Relaxed structures from a DFT study of MoCl4 adsorbed on Mo(110) precovered with 8.0 Cl per nm²

They can include metastable forms and reference structures, such as a clean host or a free molecule. Learned potentials proposed many of the starting structures, and made any amorphous part.

A slab (Cl13Mo65, net moment 0.5 μB), relaxed in rev-vdW-DF2 with the first 32 atoms held:
78
Lattice="10.9074 0 0 -3.6358 10.2836 0 0 0 27.5" pbc="T T F"
Mo 0 0 6
Mo 2.727 0 6
Mo 5.454 0 6
Mo 8.181 0 6
Mo -0.909 2.571 6
Mo 1.818 2.571 6
Mo 4.545 2.571 6
Mo 7.272 2.571 6
Mo -1.818 5.142 6
Mo 0.909 5.142 6
Mo 3.636 5.142 6
Mo 6.363 5.142 6
Mo -2.727 7.713 6
Mo 0 7.713 6
Mo 2.727 7.713 6
Mo 5.454 7.713 6
Mo 0.909 1.285 8.226
Mo 3.636 1.285 8.226
Mo 6.363 1.285 8.226
Mo 9.089 1.285 8.226
Mo 0 3.856 8.226
Mo 2.727 3.856 8.226
Mo 5.454 3.856 8.226
Mo 8.181 3.856 8.226
Mo -0.909 6.427 8.226
Mo 1.818 6.427 8.226
Mo 4.545 6.427 8.226
Mo 7.272 6.427 8.226
Mo -1.818 8.998 8.226
Mo 0.909 8.998 8.226
Mo 3.636 8.998 8.226
Mo 6.363 8.998 8.226
Mo 8.197 0.003 10.42
Mo -0.887 2.583 10.428
Mo 2.708 7.676 10.407
Mo 5.454 7.708 10.44
Mo 10.905 0 10.458
Mo 1.84 2.579 10.465
Mo 4.548 2.572 10.457
Mo 7.285 2.566 10.472
Mo 0.923 5.126 10.498
Mo 3.643 5.119 10.464
Mo 6.371 5.154 10.452
Mo 9.067 5.173 10.476
Mo -0.014 7.72 10.477
Mo 8.146 7.74 10.507
Mo -0.915 10.275 10.464
Mo 1.814 10.272 10.473
Mo 3.714 1.232 12.629
Mo 0.885 1.328 12.586
Mo 5.514 3.791 12.632
Mo 8.241 3.836 12.585
Mo 1.754 6.41 12.641
Mo 4.55 6.377 12.569
Mo -0.93 6.458 12.568
Mo 3.594 8.954 12.554
Mo 6.476 1.236 12.684
Mo 9.065 1.383 12.731
Mo -0.065 3.895 12.659
Mo 0.971 8.983 12.666
Mo -1.776 9.064 12.746
Mo 6.281 9.165 12.716
Mo 2.784 3.803 12.782
Mo 7.13 6.474 12.774
Cl 4.146 2.849 14.537
Cl 1.16 2.852 14.527
Cl 3.212 5.618 14.518
Cl -2.155 7.259 14.536
Cl -3.147 10.039 14.516
Cl 7.051 4.551 14.589
Cl 0.233 5.644 14.557
Cl -0.192 9.95 14.607
Cl 5.704 7.598 14.725
Cl 2.449 8.475 14.783
Mo 4.41 9.94 14.806
Cl 6.344 1.249 15.168
Cl 9.291 1.706 15.153
Cl 4.616 9.464 17.121

A slab (Cl13Mo65), relaxed in rev-vdW-DF2 with the first 32 atoms held:
78
Lattice="10.9074 0 0 -3.6358 10.2836 0 0 0 27.5" pbc="T T F"
Mo 0 0 6
Mo 2.727 0 6
Mo 5.454 0 6
Mo 8.181 0 6
Mo -0.909 2.571 6
Mo 1.818 2.571 6
Mo 4.545 2.571 6
Mo 7.272 2.571 6
Mo -1.818 5.142 6
Mo 0.909 5.142 6
Mo 3.636 5.142 6
Mo 6.363 5.142 6
Mo -2.727 7.713 6
Mo 0 7.713 6
Mo 2.727 7.713 6
Mo 5.454 7.713 6
Mo 0.909 1.285 8.226
Mo 3.636 1.285 8.226
Mo 6.363 1.285 8.226
Mo 9.089 1.285 8.226
Mo 0 3.856 8.226
Mo 2.727 3.856 8.226
Mo 5.454 3.856 8.226
Mo 8.181 3.856 8.226
Mo -0.909 6.427 8.226
Mo 1.818 6.427 8.226
Mo 4.545 6.427 8.226
Mo 7.272 6.427 8.226
Mo -1.818 8.998 8.226
Mo 0.909 8.998 8.226
Mo 3.636 8.998 8.226
Mo 6.363 8.998 8.226
Mo 2.7 0.025 10.447
Mo 1.818 2.589 10.422
Mo 4.535 2.563 10.422
Mo 6.369 5.126 10.427
Mo 0.929 5.186 10.421
Mo -2.719 7.701 10.415
Mo 7.256 10.281 10.444
Mo 5.44 0.004 10.514
Mo -0.897 2.545 10.463
Mo 7.309 2.535 10.502
Mo -1.786 5.142 10.471
Mo 3.655 5.157 10.457
Mo -0.011 7.732 10.485
Mo 2.734 7.709 10.512
Mo 5.453 7.693 10.472
Mo 4.53 10.256 10.477
Mo 2.772 3.894 12.548
Mo 6.354 8.883 12.527
Mo 6.3 1.318 12.614
Mo 5.573 3.826 12.594
Mo 0.073 3.989 12.584
Mo 7.364 6.274 12.602
Mo 1.828 6.538 12.63
Mo -1.868 8.985 12.594
Mo 0.841 9.021 12.605
Mo 0.768 1.35 12.673
Mo 3.528 1.374 12.716
Mo 8.315 3.703 12.705
Mo -0.939 6.415 12.711
Mo 9.092 1.169 12.806
Mo 4.6 6.406 12.812
Mo 3.638 9.003 12.854
Cl 6.039 5.34 14.504
Cl 3.034 5.399 14.525
Cl -0.477 9.902 14.523
Cl 7.475 0.511 14.599
Cl 5.059 2.292 14.559
Cl -2.367 7.411 14.559
Cl 5.114 8.104 14.631
Cl 1.979 8.178 14.604
Cl 2.017 2.454 14.728
Mo -0.459 2.778 14.739
Cl 10.577 0.363 14.81
Cl -0.089 5.237 14.835
Cl 8.204 3.493 15.202
Cl -0.093 2.794 17.103

A slab (Cl13Mo65), relaxed in rev-vdW-DF2 with the first 32 atoms held:
78
Lattice="10.9074 0 0 -3.6358 10.2836 0 0 0 27.5" pbc="T T F"
Mo 0 0 6
Mo 2.727 0 6
Mo 5.454 0 6
Mo 8.181 0 6
Mo -0.909 2.571 6
Mo 1.818 2.571 6
Mo 4.545 2.571 6
Mo 7.272 2.571 6
Mo -1.818 5.142 6
Mo 0.909 5.142 6
Mo 3.636 5.142 6
Mo 6.363 5.142 6
Mo -2.727 7.713 6
Mo 0 7.713 6
Mo 2.727 7.713 6
Mo 5.454 7.713 6
Mo 0.909 1.285 8.226
Mo 3.636 1.285 8.226
Mo 6.363 1.285 8.226
Mo 9.089 1.285 8.226
Mo 0 3.856 8.226
Mo 2.727 3.856 8.226
Mo 5.454 3.856 8.226
Mo 8.181 3.856 8.226
Mo -0.909 6.427 8.226
Mo 1.818 6.427 8.226
Mo 4.545 6.427 8.226
Mo 7.272 6.427 8.226
Mo -1.818 8.998 8.226
Mo 0.909 8.998 8.226
Mo 3.636 8.998 8.226
Mo 6.363 8.998 8.226
Mo 0.004 0.023 10.435
Mo 6.357 5.139 10.417
Mo 3.666 5.16 10.434
Mo -2.716 7.716 10.431
Mo 5.483 7.712 10.445
Mo 4.504 10.254 10.427
Mo 2.722 0.021 10.488
Mo -0.904 2.575 10.464
Mo 1.817 2.578 10.472
Mo 4.548 2.558 10.461
Mo 7.253 2.575 10.46
Mo 9.087 5.133 10.461
Mo 0.893 5.153 10.473
Mo -0.03 7.714 10.499
Mo 2.71 7.704 10.486
Mo 1.811 10.278 10.49
Mo 3.565 1.255 12.632
Mo 9.013 1.307 12.595
Mo 5.528 3.808 12.635
Mo 2.725 3.914 12.57
Mo 7.302 6.327 12.566
Mo 1.811 6.399 12.586
Mo 3.672 8.969 12.579
Mo 6.369 9.046 12.567
Mo -1.915 9.087 12.629
Mo 6.362 1.281 12.731
Mo 8.25 3.823 12.72
Mo -0.068 3.915 12.697
Mo -0.952 6.444 12.708
Mo 4.506 6.452 12.734
Mo 0.908 8.98 12.764
Mo 0.726 1.3 12.867
Cl 2.4 2.409 14.427
Cl 5.913 5.509 14.445
Cl -2.443 7.367 14.519
Cl 2.507 9.787 14.539
Cl 3.01 5.497 14.567
Cl 0.586 7.141 14.564
Cl 5.107 8.357 14.565
Cl -0.481 9.888 14.559
Cl 5.423 2.429 14.693
Mo 9.575 2.153 14.867
Cl 0.28 0.435 15.242
Cl 8.082 3.948 15.222
Cl 0.128 4.041 15.17
Cl 8.316 0.955 16.407

A slab (Cl13Mo65), relaxed in rev-vdW-DF2 with the first 32 atoms held:
78
Lattice="10.9074 0 0 -3.6358 10.2836 0 0 0 27.5" pbc="T T F"
Mo 0 0 6
Mo 2.727 0 6
Mo 5.454 0 6
Mo 8.181 0 6
Mo -0.909 2.571 6
Mo 1.818 2.571 6
Mo 4.545 2.571 6
Mo 7.272 2.571 6
Mo -1.818 5.142 6
Mo 0.909 5.142 6
Mo 3.636 5.142 6
Mo 6.363 5.142 6
Mo -2.727 7.713 6
Mo 0 7.713 6
Mo 2.727 7.713 6
Mo 5.454 7.713 6
Mo 0.909 1.285 8.226
Mo 3.636 1.285 8.226
Mo 6.363 1.285 8.226
Mo 9.089 1.285 8.226
Mo 0 3.856 8.226
Mo 2.727 3.856 8.226
Mo 5.454 3.856 8.226
Mo 8.181 3.856 8.226
Mo -0.909 6.427 8.226
Mo 1.818 6.427 8.226
Mo 4.545 6.427 8.226
Mo 7.272 6.427 8.226
Mo -1.818 8.998 8.226
Mo 0.909 8.998 8.226
Mo 3.636 8.998 8.226
Mo 6.363 8.998 8.226
Mo 2.699 0.025 10.446
Mo 1.818 2.589 10.422
Mo 4.535 2.563 10.422
Mo 6.37 5.126 10.427
Mo 0.929 5.186 10.421
Mo -2.719 7.701 10.415
Mo 7.256 10.281 10.444
Mo 5.44 0.004 10.514
Mo -0.897 2.546 10.462
Mo 7.309 2.534 10.502
Mo -1.786 5.142 10.472
Mo 3.655 5.157 10.457
Mo -0.012 7.732 10.485
Mo 2.735 7.71 10.512
Mo 5.453 7.693 10.473
Mo 4.529 10.256 10.477
Mo 2.772 3.894 12.547
Mo 6.353 8.883 12.528
Mo 6.3 1.319 12.614
Mo 5.574 3.827 12.593
Mo 0.074 3.989 12.584
Mo 7.363 6.273 12.602
Mo 1.829 6.538 12.63
Mo -1.868 8.986 12.594
Mo 0.842 9.021 12.604
Mo 0.766 1.349 12.673
Mo 3.525 1.372 12.716
Mo 8.316 3.702 12.705
Mo -0.94 6.413 12.71
Mo 9.09 1.169 12.806
Mo 4.599 6.407 12.812
Mo 3.637 9.003 12.854
Cl 6.037 5.341 14.504
Cl 3.034 5.398 14.525
Cl -0.477 9.902 14.523
Cl 7.475 0.511 14.599
Cl 5.057 2.292 14.558
Cl -2.367 7.41 14.558
Cl 5.113 8.105 14.631
Cl 1.979 8.178 14.604
Cl 2.015 2.452 14.727
Mo -0.461 2.777 14.739
Cl 10.576 0.362 14.81
Cl -0.089 5.237 14.834
Cl 8.203 3.493 15.202
Cl -0.094 2.792 17.103

A slab (Cl13Mo65, net moment 2 μB), relaxed in rev-vdW-DF2 with the first 32 atoms held:
78
Lattice="10.9074 0 0 -3.6358 10.2836 0 0 0 27.5" pbc="T T F"
Mo 0 0 6
Mo 2.727 0 6
Mo 5.454 0 6
Mo 8.181 0 6
Mo -0.909 2.571 6
Mo 1.818 2.571 6
Mo 4.545 2.571 6
Mo 7.272 2.571 6
Mo -1.818 5.142 6
Mo 0.909 5.142 6
Mo 3.636 5.142 6
Mo 6.363 5.142 6
Mo -2.727 7.713 6
Mo 0 7.713 6
Mo 2.727 7.713 6
Mo 5.454 7.713 6
Mo 0.909 1.285 8.226
Mo 3.636 1.285 8.226
Mo 6.363 1.285 8.226
Mo 9.089 1.285 8.226
Mo 0 3.856 8.226
Mo 2.727 3.856 8.226
Mo 5.454 3.856 8.226
Mo 8.181 3.856 8.226
Mo -0.909 6.427 8.226
Mo 1.818 6.427 8.226
Mo 4.545 6.427 8.226
Mo 7.272 6.427 8.226
Mo -1.818 8.998 8.226
Mo 0.909 8.998 8.226
Mo 3.636 8.998 8.226
Mo 6.363 8.998 8.226
Mo 1.818 2.571 10.446
Mo 6.349 5.148 10.443
Mo 2.74 7.702 10.442
Mo 8.169 7.724 10.443
Mo 4.558 10.278 10.442
Mo 2.731 0.003 10.457
Mo 5.43 0.017 10.481
Mo -0.907 2.576 10.457
Mo 4.543 2.566 10.457
Mo 7.272 2.571 10.462
Mo -1.794 5.125 10.482
Mo 0.906 5.139 10.458
Mo 3.65 5.16 10.459
Mo 0.001 7.712 10.461
Mo 5.454 7.713 10.546
Mo 7.258 10.266 10.458
Mo 6.395 1.248 12.539
Mo 0.933 1.323 12.528
Mo 2.703 3.819 12.528
Mo 8.149 3.895 12.54
Mo -0.954 6.446 12.539
Mo 0.958 8.979 12.538
Mo 9.124 1.308 12.668
Mo 5.421 3.835 12.668
Mo 1.81 6.39 12.667
Mo 4.511 6.376 12.657
Mo 7.336 6.381 12.686
Mo -1.807 9.037 12.664
Mo 3.573 9.042 12.686
Mo 6.395 9.053 12.653
Mo 3.579 1.327 12.923
Mo 0.056 3.813 12.923
Cl 5.362 2.104 14.607
Cl 1.819 2.566 14.608
Cl 9.181 3.039 14.61
Cl 5.841 5.457 14.589
Cl 0.21 5.75 14.595
Cl 3.203 7.322 14.588
Cl 7.699 8.104 14.57
Cl -0.198 9.672 14.594
Cl 5.069 9.971 14.589
Cl 8.693 6.057 17.348
Cl 0.954 7.869 17.559
Cl -2.209 9.726 17.686
Mo -1.174 7.82 18.274
Cl -1.204 7.62 20.504

A slab (Cl9Mo64), relaxed in rev-vdW-DF2 with the first 32 atoms held:
73
Lattice="10.9074 0 0 -3.6358 10.2836 0 0 0 27.5" pbc="T T F"
Mo 0 0 6
Mo 2.727 0 6
Mo 5.454 0 6
Mo 8.181 0 6
Mo -0.909 2.571 6
Mo 1.818 2.571 6
Mo 4.545 2.571 6
Mo 7.272 2.571 6
Mo -1.818 5.142 6
Mo 0.909 5.142 6
Mo 3.636 5.142 6
Mo 6.363 5.142 6
Mo -2.727 7.713 6
Mo 0 7.713 6
Mo 2.727 7.713 6
Mo 5.454 7.713 6
Mo 0.909 1.285 8.226
Mo 3.636 1.285 8.226
Mo 6.363 1.285 8.226
Mo 9.089 1.285 8.226
Mo 0 3.856 8.226
Mo 2.727 3.856 8.226
Mo 5.454 3.856 8.226
Mo 8.181 3.856 8.226
Mo -0.909 6.427 8.226
Mo 1.818 6.427 8.226
Mo 4.545 6.427 8.226
Mo 7.272 6.427 8.226
Mo -1.818 8.998 8.226
Mo 0.909 8.998 8.226
Mo 3.636 8.998 8.226
Mo 6.363 8.998 8.226
Mo 4.539 2.582 10.442
Mo 7.27 2.578 10.447
Mo 6.348 5.135 10.376
Mo 8.177 7.706 10.444
Mo -3.613 10.269 10.419
Mo -0.898 10.282 10.381
Mo -0.902 2.565 10.46
Mo 1.833 2.572 10.471
Mo 0.92 5.139 10.511
Mo 3.638 5.132 10.486
Mo 9.063 5.141 10.452
Mo -0.013 7.715 10.513
Mo 5.474 7.719 10.464
Mo 1.821 10.278 10.489
Mo 4.56 10.27 10.487
Mo 2.703 7.728 10.551
Mo 3.593 1.191 12.556
Mo 6.388 1.244 12.607
Mo 0.878 1.349 12.613
Mo 9.123 1.282 12.561
Mo -0.12 3.929 12.611
Mo 5.551 3.877 12.583
Mo 7.173 6.196 12.563
Mo 4.55 6.412 12.646
Mo -1.786 9.222 12.562
Mo 8.283 3.743 12.667
Mo 1.813 6.414 12.652
Mo -0.911 6.458 12.682
Mo 3.693 8.995 12.676
Mo 6.413 8.968 12.659
Mo 2.766 3.799 12.815
Mo 0.955 9.002 12.934
Cl -2.659 7.626 14.301
Cl 4.364 2.688 14.451
Cl 0.995 2.953 14.589
Cl 7.056 4.593 14.627
Cl 3.167 5.577 14.601
Cl 5.084 8.213 14.639
Cl -0.646 10.102 14.637
Cl 0.504 7.135 14.659
Cl 2.564 10.072 14.659
